Relaxed structures from a DFT study of a Si dangling bond (backed by three O) near the interface of SiO2 on Si(001) (model 3)

They can include metastable forms and reference structures, such as a clean host or a free molecule. Learned potentials proposed many of the starting structures, and made any amorphous part.

A reaction's end (H8NO69Si133, net moment 1 μB), relaxed in r2SCAN:
211
Lattice="10.8886 0 0 0 10.8886 0 0.5359 0.1607 30.0152" pbc="T T T"
O 2.808 8.202 0.126
O 8.319 2.709 0.24
Si 1.665 7.108 0.626
Si 3.928 9.313 0.648
Si 4.402 4.1 0.656
Si 1.305 1.312 0.752
Si 7.251 1.578 0.806
Si 7.455 7.379 0.795
Si 9.139 9.089 0.776
Si 9.418 3.776 0.869
Si 2.818 5.409 1.85
Si 2.837 0.035 1.983
Si 8.322 5.52 1.991
Si 0.09 8.205 1.983
Si 5.574 8.215 1.952
Si 5.676 2.775 2.078
Si 8.298 10.842 2.102
Si 10.923 2.617 2.192
Si 4.227 1.389 3.345
Si 1.49 4.084 3.328
Si 4.217 6.766 3.268
Si 6.981 4.173 3.42
Si 9.715 6.792 3.394
Si 1.456 9.567 3.357
Si 6.84 9.568 3.42
Si 9.62 1.264 3.533
Si 2.852 8.153 4.631
Si 2.854 2.741 4.691
Si 0.165 5.429 4.737
Si 5.55 5.477 4.727
Si 8.28 8.171 4.682
Si 5.531 0.043 4.768
Si 8.286 2.741 4.758
Si 0.142 10.845 4.817
Si 1.502 1.377 6.089
Si 6.914 1.396 6.112
Si 4.205 4.097 6.076
Si 9.679 4.072 6.097
Si 1.522 6.815 6.063
Si 6.931 6.83 6.08
Si 4.172 9.516 6.06
Si 9.626 9.493 6.109
Si 5.558 2.751 7.446
Si 8.297 5.442 7.415
Si 2.861 5.458 7.44
Si 11.016 8.143 7.424
Si 5.557 8.188 7.427
Si 2.837 10.883 7.429
Si 8.284 10.899 7.44
Si 0.137 2.716 7.456
Si 4.196 1.374 8.774
Si 9.648 1.361 8.819
Si 1.503 4.081 8.797
Si 6.943 4.095 8.8
Si 4.218 6.822 8.813
Si 9.664 6.784 8.783
Si 1.469 9.523 8.787
Si 6.908 9.551 8.799
Si 11.021 5.423 10.142
Si 8.284 8.152 10.102
Si 5.542 10.932 10.141
Si 2.867 2.726 10.154
Si 8.286 2.732 10.175
Si 5.593 5.455 10.159
Si 2.836 8.186 10.157
Si 11.012 10.874 10.162
Si 1.512 1.353 11.502
Si 6.874 1.399 11.532
Si 4.242 4.087 11.52
Si 9.672 4.086 11.532
Si 1.497 6.772 11.501
Si 6.959 6.815 11.517
Si 9.618 9.493 11.477
Si 4.184 9.588 11.508
Si 11.054 2.707 12.845
Si 10.955 8.088 12.812
Si 5.575 8.222 12.797
Si 8.213 10.843 12.793
Si 2.904 5.45 12.871
Si 8.318 5.452 12.902
Si 2.845 10.924 12.932
Si 5.558 2.773 12.969
Si 9.597 1.31 14.058
Si 1.424 9.435 14.114
Si 1.561 4.055 14.21
Si 4.274 6.892 14.188
Si 6.881 9.525 14.239
Si 6.965 4.157 14.327
Si 9.66 6.791 14.313
Si 4.197 1.41 14.367
Si 10.878 10.746 15.377
Si 8.371 2.673 15.518
Si 2.808 8.175 15.506
Si 11.1 5.392 15.572
Si 5.756 5.754 15.634
Si 8.258 8.193 15.625
Si 3.045 2.976 15.741
Si 5.578 10.902 15.665
O 1.059 0.861 16.118
Si 10.104 3.649 16.762
Si 7.263 1.147 16.914
Si 4.213 4.629 16.855
Si 1.789 6.559 16.874
Si 3.996 9.63 16.88
Si 9.394 9.754 16.893
Si 0.817 2.018 17.222
O 2.333 2.61 17.239
Si 6.901 7.132 17.234
O 3.012 5.609 17.427
O 8.343 10.905 17.442
H 3.096 10.556 17.624
O 5.001 4.005 18.146
H 9.715 4.02 18.137
O 6.743 1.985 18.226
O 1.071 7.201 18.197
O 9.984 8.997 18.238
Si 5.371 8.531 18.37
O 11.198 1.259 18.566
Si 6.306 3.402 18.867
O 7.55 4.45 18.9
O 9.549 6.429 18.944
Si 10.608 7.665 18.929
Si 7.968 6.022 19.097
O 5.982 9.806 19.25
O 4.769 7.513 19.537
Si 10.901 1.227 20.138
O 5.854 3.124 20.388
O 11.03 8.091 20.444
O 9.31 1.158 20.504
O 7.695 6.32 20.698
Si 5.636 10.394 20.717
O 0.678 10.749 20.73
O 4.654 0.788 20.768
O 0.649 2.558 20.772
O 3.257 2.962 21.001
Si 4.557 7.666 21.134
Si 4.723 2.343 21.218
Si 10.908 9.411 21.358
O 7.014 10.878 21.394
O 1.568 4.928 21.47
O 3.031 7.245 21.491
O 4.885 9.207 21.549
Si 8.578 0.226 21.618
Si 1.796 3.31 21.603
O 9.331 9.68 21.633
O 5.52 6.707 22.009
Si 7.016 6.117 22.151
Si 2.329 6.062 22.332
O 6.975 4.563 22.64
O 5.201 2.519 22.768
O 0.767 9.164 22.774
O 8.753 0.923 23.063
O 1.643 2.771 23.128
O 3.479 5.255 23.137
O 7.767 6.957 23.329
O 1.343 6.694 23.451
Si 6.203 3.498 23.59
H 1.989 3.314 23.844
Si 0.657 8.063 23.937
O 10.036 7.776 24.344
O 7.214 2.557 24.433
Si 8.1 1.205 24.501
O 5.336 4.343 24.675
Si 3.933 5.125 24.668
Si 8.582 7.204 24.7
O 7.177 10.812 24.947
H 2.487 0.317 24.997
O 1.421 8.68 25.23
O 2.739 4.249 25.346
O 4.07 6.593 25.334
H 3.916 10.49 25.422
O 9.339 1.431 25.517
O 8.727 5.803 25.509
O 7.904 8.335 25.658
O 5.4 8.896 25.766
N 3.004 10.794 25.777
Si 6.899 9.564 25.954
O 0.796 2.647 26.173
H 3.173 0.667 26.449
Si 4.576 7.647 26.449
Si 2.097 9.343 26.505
Si 10.166 2.229 26.65
Si 2.049 3.564 26.642
O 9.386 3.612 26.963
Si 8.999 5.191 26.99
O 3.258 8.395 27.076
O 3.172 2.568 27.273
O 5.325 4.14 27.41
O 5.439 6.825 27.533
O 1.098 10.017 27.528
O 6.96 10.171 27.452
O 10.239 6.023 27.647
O 5.367 1.4 27.707
O 1.657 4.731 27.659
O 7.635 5.356 27.828
O 10.342 1.185 27.877
Si 4.612 2.805 28.016
Si 6.056 5.426 28.123
Si 6.164 0.216 28.527
Si 0.586 5.524 28.594
Si 11.01 10.789 28.62
O 9.941 9.731 29.191
O 1.394 6.739 29.278
O 5.087 10.174 29.289
H 7.7 7.297 29.375
O 7.198 0.959 29.492
O 4.435 3.099 29.584
O 10.868 4.467 29.626
O 5.774 5.336 29.709
H 2.356 2.424 29.774
O 1.008 0.366 29.86

A reaction's end (H8NO69Si133, net moment 1 μB), relaxed in r2SCAN:
211
Lattice="10.8886 0 0 0 10.8886 0 0.5359 0.1607 30.0152" pbc="T T T"
O 2.813 8.194 0.148
O 8.323 2.706 0.238
Si 4.395 4.116 0.629
Si 1.655 7.108 0.603
Si 3.933 9.316 0.621
Si 1.284 1.282 0.711
Si 9.14 9.101 0.739
Si 7.248 1.566 0.763
Si 9.436 3.776 0.825
Si 7.453 7.379 0.764
Si 2.816 5.417 1.846
Si 5.578 8.211 1.939
Si 2.833 0.036 1.965
Si 5.674 2.774 2.047
Si 8.326 5.52 1.963
Si 0.09 8.212 1.968
Si 8.298 10.847 2.089
Si 0.048 2.621 2.17
Si 4.229 1.388 3.324
Si 1.49 4.089 3.32
Si 4.221 6.765 3.26
Si 1.457 9.571 3.345
Si 6.984 4.165 3.393
Si 9.716 6.792 3.374
Si 6.842 9.568 3.406
Si 9.631 1.269 3.511
Si 2.853 8.156 4.634
Si 2.858 2.74 4.69
Si 0.164 5.435 4.736
Si 5.559 5.47 4.719
Si 8.28 8.169 4.688
Si 5.533 0.043 4.763
Si 8.293 2.739 4.755
Si 0.145 10.85 4.813
Si 1.504 1.377 6.09
Si 6.917 1.394 6.109
Si 4.211 4.096 6.074
Si 9.681 4.077 6.097
Si 1.521 6.816 6.065
Si 6.93 6.824 6.08
Si 4.175 9.52 6.062
Si 9.632 9.496 6.109
Si 8.298 5.443 7.428
Si 2.863 5.458 7.447
Si 11.019 8.146 7.436
Si 5.559 8.186 7.436
Si 2.838 10.885 7.44
Si 0.14 2.717 7.465
Si 5.563 2.749 7.455
Si 8.287 10.899 7.451
Si 4.199 1.373 8.785
Si 9.652 1.36 8.83
Si 1.506 4.082 8.807
Si 6.944 4.095 8.812
Si 4.221 6.82 8.823
Si 9.667 6.785 8.794
Si 1.472 9.525 8.801
Si 6.91 9.55 8.808
Si 8.286 8.152 10.12
Si 2.87 2.727 10.171
Si 8.289 2.731 10.192
Si 11.025 5.423 10.157
Si 5.595 5.455 10.176
Si 2.839 8.184 10.175
Si 5.545 10.93 10.156
Si 11.015 10.876 10.18
Si 1.515 1.353 11.521
Si 6.876 1.396 11.546
Si 4.244 4.087 11.539
Si 9.675 4.086 11.548
Si 1.499 6.771 11.518
Si 6.961 6.814 11.535
Si 9.621 9.493 11.495
Si 4.189 9.587 11.525
Si 10.957 8.084 12.832
Si 5.578 8.221 12.819
Si 8.212 10.841 12.812
Si 11.056 2.706 12.867
Si 2.905 5.449 12.894
Si 8.321 5.452 12.924
Si 5.563 2.772 12.988
Si 2.849 10.923 12.951
Si 9.594 1.31 14.074
Si 1.428 9.431 14.129
Si 1.561 4.054 14.234
Si 4.279 6.89 14.208
Si 6.969 4.156 14.348
Si 9.663 6.789 14.337
Si 6.886 9.523 14.26
Si 4.202 1.409 14.385
Si 10.883 10.747 15.389
Si 8.377 2.673 15.541
Si 2.812 8.173 15.525
Si 11.1 5.386 15.601
Si 8.264 8.194 15.648
Si 5.763 5.756 15.654
Si 5.581 10.902 15.682
Si 3.047 2.972 15.764
O 1.069 0.882 16.091
Si 10.112 3.639 16.795
Si 7.264 1.149 16.936
Si 4.216 4.628 16.872
Si 1.789 6.562 16.898
Si 4.001 9.629 16.893
Si 9.405 9.757 16.917
Si 0.825 1.996 17.243
O 2.339 2.599 17.256
Si 6.914 7.126 17.255
O 3.013 5.608 17.434
O 8.348 10.907 17.447
H 3.093 10.559 17.623
O 5.011 4.005 18.149
O 6.747 1.99 18.238
H 9.714 4.015 18.164
O 1.073 7.21 18.21
O 9.99 8.995 18.25
Si 5.379 8.528 18.38
O 11.203 1.185 18.549
Si 6.308 3.404 18.892
O 7.555 4.451 18.908
O 9.557 6.433 18.953
Si 10.616 7.672 18.963
Si 7.981 6.017 19.133
O 6.005 9.802 19.236
O 4.767 7.508 19.524
Si 10.922 1.206 20.137
O 5.842 3.132 20.399
O 9.332 1.143 20.496
O 11.04 8.104 20.464
O 4.687 0.783 20.734
O 0.668 2.577 20.675
O 7.713 6.312 20.724
Si 5.664 10.386 20.714
O 0.706 10.748 20.757
O 3.255 2.929 21.029
Si 4.557 7.658 21.13
Si 4.724 2.325 21.235
O 1.599 4.946 21.378
Si 10.941 9.412 21.413
O 7.045 10.862 21.378
O 3.031 7.255 21.477
O 4.913 9.194 21.531
Si 8.602 0.23 21.633
Si 1.779 3.328 21.566
O 9.363 9.69 21.672
O 5.51 6.673 21.976
Si 7.004 6.098 22.173
Si 2.33 6.054 22.304
O 6.976 4.538 22.636
H 2.823 0.339 22.754
O 5.223 2.484 22.772
O 0.803 9.139 22.809
O 8.752 0.964 23.056
O 1.498 2.833 23.075
O 3.48 5.231 23.097
O 1.337 6.657 23.418
O 7.703 6.947 23.364
Si 6.206 3.479 23.602
H 1.952 3.242 23.82
Si 0.669 8.02 23.969
O 10.018 7.706 24.249
Si 8.099 1.197 24.507
O 7.215 2.553 24.458
Si 3.921 5.114 24.638
O 5.328 4.332 24.662
Si 8.579 7.194 24.703
H 3.25 10.746 24.801
O 7.191 10.789 24.914
O 2.736 4.219 25.304
O 4.059 6.567 25.312
O 1.361 8.528 25.315
O 9.325 1.419 25.535
O 8.71 5.788 25.516
O 7.965 8.351 25.669
O 5.449 8.811 25.709
N 2.769 10.795 25.686
Si 6.889 9.54 25.916
H 3.058 0.706 26.226
O 0.75 2.719 26.167
Si 4.54 7.655 26.416
Si 2.133 9.424 26.422
Si 2.035 3.583 26.611
Si 10.161 2.224 26.652
O 9.34 3.587 27.001
Si 8.968 5.17 26.992
O 3.247 8.386 27.051
O 3.131 2.614 27.309
O 5.304 4.148 27.417
O 6.929 10.173 27.416
O 5.402 6.827 27.526
O 1.664 4.788 27.61
O 1.131 9.922 27.6
O 5.368 1.438 27.734
O 10.196 6.011 27.672
O 7.611 5.362 27.843
O 10.383 1.174 27.874
Si 4.577 2.82 28.011
Si 6.025 5.446 28.1
Si 6.153 0.221 28.484
Si 0.583 5.528 28.555
Si 11.038 10.746 28.579
O 9.912 9.733 29.176
O 1.363 6.735 29.294
H 7.7 7.306 29.346
O 5.098 10.185 29.296
O 7.212 0.925 29.473
O 4.404 3.115 29.594
O 10.91 4.445 29.606
H 2.336 2.367 29.713
O 5.758 5.358 29.704
O 0.943 0.323 29.908

A reaction's end (H8NO69Si133, net moment 1 μB), relaxed in r2SCAN:
211
Lattice="10.8886 0 0 0 10.8886 0 0.5359 0.1607 30.0152" pbc="T T T"
Si 1.772 0.993 0.104
H 1.458 2.433 0.052
O 8.364 2.709 0.243
O 2.848 8.195 0.152
Si 4.373 4.111 0.629
Si 1.675 7.116 0.598
Si 7.278 1.574 0.75
Si 9.141 9.098 0.725
Si 3.991 9.287 0.658
Si 9.48 3.774 0.827
Si 7.469 7.365 0.771
Si 2.821 5.425 1.857
Si 2.852 0.03 1.962
Si 5.689 2.779 2.025
Si 8.353 5.512 1.968
Si 0.098 8.218 1.951
Si 5.612 8.182 1.975
Si 8.311 10.846 2.08
Si 10.923 2.694 2.263
Si 4.244 1.399 3.309
Si 4.23 6.759 3.28
Si 1.454 9.582 3.328
Si 1.511 4.117 3.354
Si 6.996 4.161 3.387
Si 9.733 6.8 3.374
Si 6.863 9.574 3.415
Si 9.646 1.257 3.51
Si 2.858 8.171 4.63
Si 2.88 2.745 4.695
Si 5.575 5.462 4.727
Si 8.299 8.174 4.695
Si 5.541 0.052 4.758
Si 8.304 2.739 4.752
Si 0.176 5.459 4.758
Si 0.157 10.85 4.819
Si 1.518 1.383 6.089
Si 6.923 1.399 6.113
Si 4.227 4.096 6.087
Si 9.691 4.081 6.096
Si 1.533 6.84 6.08
Si 6.944 6.826 6.081
Si 4.185 9.528 6.059
Si 9.645 9.501 6.119
Si 8.308 5.444 7.431
Si 5.569 8.19 7.433
Si 2.849 10.891 7.443
Si 0.151 2.721 7.464
Si 5.574 2.751 7.467
Si 2.875 5.467 7.45
Si 0.142 8.158 7.453
Si 8.294 10.904 7.454
Si 4.208 1.376 8.792
Si 9.662 1.366 8.832
Si 1.515 4.087 8.807
Si 6.955 4.1 8.819
Si 4.232 6.827 8.826
Si 9.677 6.787 8.8
Si 1.484 9.535 8.812
Si 6.918 9.553 8.809
Si 8.293 8.155 10.123
Si 2.877 2.732 10.174
Si 8.3 2.735 10.197
Si 11.033 5.425 10.162
Si 5.604 5.46 10.18
Si 2.85 8.189 10.181
Si 5.553 10.931 10.161
Si 11.024 10.884 10.187
Si 1.522 1.361 11.527
Si 6.885 1.399 11.549
Si 4.251 4.093 11.542
Si 1.507 6.774 11.522
Si 6.969 6.817 11.541
Si 9.629 9.496 11.496
Si 4.198 9.589 11.532
Si 9.685 4.09 11.555
Si 10.963 8.086 12.835
Si 5.585 8.222 12.826
Si 8.22 10.843 12.815
Si 11.065 2.711 12.875
Si 2.912 5.452 12.899
Si 8.328 5.455 12.929
Si 5.57 2.776 12.99
Si 2.855 10.927 12.956
Si 9.602 1.31 14.078
Si 1.433 9.434 14.132
Si 1.569 4.057 14.243
Si 4.284 6.891 14.214
Si 9.67 6.79 14.343
Si 6.896 9.524 14.264
Si 4.209 1.415 14.387
Si 6.976 4.158 14.352
Si 10.888 10.747 15.396
Si 8.385 2.675 15.543
Si 2.813 8.174 15.529
Si 11.106 5.388 15.61
Si 5.767 5.755 15.659
Si 8.271 8.194 15.655
Si 5.589 10.906 15.679
Si 3.053 2.973 15.772
O 1.074 0.885 16.095
Si 10.117 3.638 16.803
Si 7.272 1.149 16.934
Si 4.22 4.631 16.881
Si 1.791 6.566 16.909
Si 4.005 9.638 16.884
Si 9.411 9.756 16.925
Si 0.831 1.994 17.251
O 2.345 2.598 17.264
Si 6.917 7.125 17.261
O 3.016 5.611 17.441
O 8.352 10.907 17.45
H 3.102 10.567 17.62
O 6.749 1.993 18.233
O 5.014 4.011 18.161
H 9.712 4.015 18.17
O 1.074 7.21 18.224
O 9.993 8.996 18.262
Si 5.373 8.53 18.369
O 11.214 1.175 18.555
Si 6.309 3.4 18.897
O 7.554 4.449 18.926
O 9.556 6.433 18.963
Si 10.615 7.671 18.976
Si 7.979 6.018 19.143
O 5.995 9.796 19.239
O 4.736 7.509 19.498
Si 10.913 1.184 20.139
O 5.842 3.104 20.4
O 9.318 1.111 20.477
O 11.031 8.096 20.481
O 0.643 2.553 20.701
O 7.709 6.318 20.734
Si 5.649 10.367 20.721
O 4.671 0.762 20.756
O 0.701 10.734 20.77
O 3.243 2.915 20.985
Si 4.525 7.643 21.104
Si 4.708 2.312 21.227
O 1.577 4.916 21.378
O 2.998 7.239 21.447
Si 10.94 9.402 21.435
O 7.034 10.833 21.386
O 4.892 9.171 21.525
Si 8.591 0.216 21.63
Si 1.778 3.302 21.561
O 9.362 9.684 21.7
O 5.474 6.644 21.934
Si 6.968 6.088 22.165
Si 2.309 6.039 22.284
O 6.947 4.528 22.622
O 5.179 2.49 22.771
O 0.805 9.13 22.832
O 8.734 0.985 23.036
O 1.563 2.791 23.079
O 3.471 5.231 23.074
O 1.316 6.631 23.402
O 7.615 6.936 23.385
Si 6.17 3.48 23.595
H 1.968 3.277 23.807
Si 0.629 7.982 23.96
O 9.962 7.674 24.148
O 7.179 2.554 24.448
Si 8.08 1.211 24.488
Si 3.898 5.125 24.619
O 5.304 4.341 24.659
Si 8.543 7.191 24.686
O 7.186 10.793 24.895
H 3.67 10.556 25.065
H 2.283 0.563 25.227
O 2.7 4.239 25.273
O 4.04 6.584 25.283
O 1.247 8.429 25.363
O 9.309 1.454 25.507
O 8.702 5.803 25.523
N 2.84 10.706 25.617
O 7.969 8.363 25.658
O 5.448 8.822 25.702
Si 6.894 9.551 25.907
O 0.742 2.699 26.156
Si 4.531 7.66 26.395
Si 2.089 9.395 26.369
Si 10.136 2.244 26.641
Si 2.013 3.601 26.591
O 9.344 3.618 27
Si 8.953 5.197 27.005
O 3.241 8.42 27.008
O 3.112 2.668 27.3
O 5.306 4.123 27.431
O 6.94 10.19 27.4
O 5.369 6.815 27.507
O 1.039 9.957 27.472
O 1.611 4.824 27.553
O 10.16 6.044 27.711
O 5.359 1.431 27.769
O 7.587 5.376 27.842
O 10.317 1.181 27.855
Si 4.547 2.806 28.017
Si 6.001 5.438 28.096
Si 6.179 0.224 28.494
Si 10.986 10.741 28.524
Si 0.576 5.556 28.55
H 3.178 0.793 28.98
O 9.888 9.722 29.154
O 1.389 6.749 29.279
O 7.261 0.952 29.444
H 7.686 7.294 29.359
O 5.208 10.141 29.351
O 4.34 3.114 29.604
O 10.943 4.462 29.612
O 5.724 5.356 29.698
O 0.92 0.321 29.839

A reaction's end (H8NO69Si133, net moment 1 μB), relaxed in r2SCAN:
211
Lattice="10.8886 0 0 0 10.8886 0 0.5359 0.1607 30.0152" pbc="T T T"
O 2.812 8.196 0.132
O 8.325 2.708 0.224
Si 4.389 4.129 0.613
Si 1.65 7.114 0.588
Si 3.934 9.315 0.608
Si 1.28 1.282 0.695
Si 9.132 9.107 0.729
Si 7.249 1.57 0.75
Si 9.438 3.779 0.81
Si 7.449 7.382 0.752
Si 2.812 5.424 1.834
Si 2.833 0.038 1.949
Si 8.326 5.523 1.949
Si 5.576 8.213 1.929
Si 5.672 2.783 2.027
Si 0.087 8.219 1.952
Si 8.295 10.853 2.081
Si 0.049 2.625 2.156
Si 4.22 6.769 3.249
Si 4.229 1.394 3.307
Si 1.489 4.093 3.307
Si 1.457 9.575 3.33
Si 6.983 4.168 3.378
Si 9.716 6.796 3.36
Si 6.84 9.571 3.395
Si 9.632 1.273 3.499
Si 2.852 8.16 4.622
Si 5.532 0.049 4.748
Si 2.858 2.744 4.676
Si 8.293 2.743 4.741
Si 0.163 5.439 4.722
Si 5.559 5.473 4.705
Si 8.28 8.172 4.675
Si 0.146 10.854 4.8
Si 4.175 9.525 6.048
Si 1.505 1.381 6.076
Si 6.917 1.398 6.095
Si 4.212 4.099 6.061
Si 9.681 4.08 6.084
Si 1.521 6.82 6.053
Si 6.931 6.827 6.067
Si 9.633 9.5 6.095
Si 5.565 2.752 7.442
Si 8.299 5.447 7.415
Si 2.865 5.462 7.433
Si 0.132 8.149 7.424
Si 5.56 8.191 7.422
Si 2.839 10.89 7.428
Si 8.288 10.903 7.437
Si 0.141 2.721 7.451
Si 4.202 1.377 8.771
Si 9.655 1.363 8.816
Si 1.508 4.085 8.793
Si 6.946 4.098 8.8
Si 4.222 6.824 8.809
Si 9.669 6.787 8.781
Si 1.474 9.528 8.788
Si 6.913 9.553 8.794
Si 11.027 5.426 10.145
Si 8.288 8.155 10.106
Si 5.547 10.933 10.143
Si 2.873 2.73 10.157
Si 8.291 2.735 10.179
Si 5.597 5.459 10.163
Si 2.842 8.187 10.162
Si 11.018 10.879 10.167
Si 1.519 1.357 11.507
Si 6.879 1.399 11.533
Si 4.247 4.091 11.526
Si 9.679 4.089 11.536
Si 1.502 6.773 11.505
Si 6.964 6.817 11.522
Si 9.624 9.495 11.481
Si 4.192 9.589 11.512
Si 10.959 8.086 12.82
Si 5.582 8.224 12.806
Si 8.216 10.844 12.797
Si 11.062 2.71 12.854
Si 2.908 5.452 12.882
Si 8.325 5.455 12.911
Si 2.852 10.926 12.938
Si 5.567 2.776 12.974
Si 9.601 1.31 14.059
Si 1.432 9.433 14.116
Si 1.566 4.056 14.223
Si 4.283 6.892 14.195
Si 6.893 9.525 14.247
Si 6.974 4.159 14.335
Si 9.667 6.79 14.326
Si 4.206 1.413 14.37
Si 10.888 10.749 15.377
Si 8.386 2.675 15.524
Si 2.815 8.175 15.511
Si 11.104 5.387 15.592
Si 5.768 5.758 15.642
Si 8.269 8.196 15.638
Si 5.587 10.906 15.665
Si 3.052 2.974 15.753
O 1.074 0.886 16.076
Si 10.118 3.637 16.786
Si 7.273 1.151 16.916
Si 4.221 4.632 16.861
Si 1.793 6.565 16.888
Si 4.004 9.637 16.874
Si 9.412 9.759 16.907
Si 0.833 1.994 17.234
O 2.346 2.599 17.245
Si 6.915 7.131 17.245
O 3.017 5.611 17.422
O 8.353 10.909 17.433
H 3.097 10.567 17.603
O 5.017 4.012 18.141
O 6.755 1.998 18.213
H 9.713 4.013 18.153
O 1.079 7.215 18.201
O 9.996 9 18.243
Si 5.374 8.533 18.364
O 0.331 1.174 18.538
Si 6.316 3.407 18.875
O 7.559 4.458 18.902
O 9.562 6.437 18.94
Si 10.621 7.676 18.955
Si 7.985 6.025 19.122
O 5.997 9.802 19.229
O 4.745 7.512 19.498
Si 10.93 1.19 20.125
O 5.854 3.113 20.38
O 9.337 1.12 20.472
O 11.045 8.101 20.458
O 0.668 2.561 20.673
O 7.72 6.329 20.713
Si 5.664 10.372 20.715
O 4.688 0.768 20.756
O 0.718 10.739 20.755
O 3.263 2.923 20.987
Si 4.543 7.646 21.105
Si 4.73 2.321 21.218
O 1.597 4.926 21.366
Si 10.955 9.405 21.414
O 7.053 10.839 21.371
Si 1.792 3.31 21.549
O 3.018 7.245 21.459
O 4.913 9.175 21.523
Si 8.609 0.219 21.62
O 9.378 9.685 21.68
O 5.493 6.643 21.932
Si 6.994 6.097 22.151
Si 2.324 6.04 22.288
O 6.988 4.536 22.606
O 5.219 2.506 22.754
O 0.82 9.127 22.811
O 8.757 0.977 23.031
O 1.552 2.796 23.059
O 3.477 5.224 23.082
O 1.324 6.633 23.399
O 7.65 6.951 23.362
Si 6.212 3.49 23.583
H 1.983 3.235 23.8
Si 0.645 7.99 23.951
O 9.984 7.686 24.176
O 7.223 2.563 24.435
Si 8.108 1.206 24.484
O 5.346 4.361 24.64
Si 3.928 5.125 24.621
H 2.905 10.753 24.616
Si 8.556 7.192 24.681
O 7.21 10.792 24.891
H 4.802 1.397 25.108
O 2.753 4.225 25.297
O 4.053 6.586 25.28
O 1.295 8.46 25.333
O 9.333 1.429 25.512
O 8.703 5.791 25.5
N 2.623 10.768 25.581
O 7.971 8.357 25.656
O 5.455 8.823 25.686
Si 6.896 9.55 25.897
H 2.956 0.697 26.065
O 0.748 2.738 26.145
Si 4.536 7.673 26.386
Si 2.08 9.401 26.393
Si 10.164 2.231 26.633
Si 2.036 3.593 26.598
O 9.335 3.589 26.988
Si 8.959 5.173 26.977
O 3.245 8.417 27.013
O 3.118 2.612 27.301
O 5.288 4.152 27.4
O 6.93 10.188 27.395
O 5.387 6.835 27.498
O 1.661 4.801 27.592
O 1.122 9.897 27.606
O 5.362 1.444 27.743
O 10.185 6.013 27.66
O 10.393 1.175 27.849
O 7.597 5.365 27.82
Si 4.564 2.824 28.001
Si 6.011 5.453 28.077
Si 6.155 0.223 28.474
Si 0.578 5.534 28.54
Si 11.03 10.745 28.568
O 9.893 9.745 29.166
O 1.355 6.742 29.28
H 7.697 7.307 29.334
O 5.107 10.178 29.283
O 7.219 0.923 29.462
O 4.389 3.129 29.582
O 10.911 4.447 29.591
H 2.33 2.364 29.694
O 5.745 5.37 29.682
O 0.933 0.324 29.897
